Relaxed structures: F-43m ZnSe(110) on P63/m Si3N4(10-10)

2 cells of ZnSe(110) on 2 of Si3N4(10-10), with [001] along [0001]; the film is strained by +2.9% and −4.8% in the plane and +0.0% along its normal. The learned potential PET-MAD placed the film on the substrate, for up to three pairs of terminations. DFT then relaxed up to 6 Å on each side of the interface, with the rest of the substrate held and the rest of the film rigid, and the same atoms of each slab alone.

The strained slab of F-43m ZnSe(110) alone (20 Se and 20 Zn atoms), relaxed in r2SCAN+rVV10:
40
Lattice="5.8054 0 0 0 7.5971 0 0 0 32" pbc="T T F"
Se 5.579 0.857 6.861
Se 5.58 4.656 6.86
Zn 4.375 2.758 7.534
Zn 4.374 6.555 7.534
Zn 1.04 0.856 8.925
Zn 1.038 4.655 8.927
Se 2.549 2.757 9.054
Se 2.55 6.553 9.054
Se 5.482 0.853 10.994
Zn 3.975 2.753 11.043
Se 5.481 4.652 10.994
Zn 3.975 6.552 11.044
Zn 1.057 0.849 13.009
Se 2.556 2.748 13.009
Zn 1.057 4.648 13.009
Se 2.556 6.547 13.009
Se 5.459 0.849 15.004
Zn 3.96 2.748 15.004
Se 5.459 4.648 15.004
Zn 3.96 6.547 15.004
Zn 1.057 0.849 16.999
Se 2.556 2.748 16.999
Zn 1.057 4.648 16.999
Se 2.556 6.547 16.999
Se 5.459 0.849 18.995
Zn 3.96 2.748 18.995
Se 5.459 4.648 18.995
Zn 3.96 6.547 18.995
Zn 1.069 0.854 20.959
Se 2.575 2.753 21.008
Zn 1.069 4.652 20.959
Se 2.575 6.551 21.008
Se 5.448 0.856 22.948
Se 5.448 4.655 22.948
Zn 3.937 2.756 23.075
Zn 3.937 6.554 23.075
Zn 1.467 0.856 24.467
Zn 1.467 4.654 24.467
Se 2.673 2.755 25.14
Se 2.673 6.553 25.14
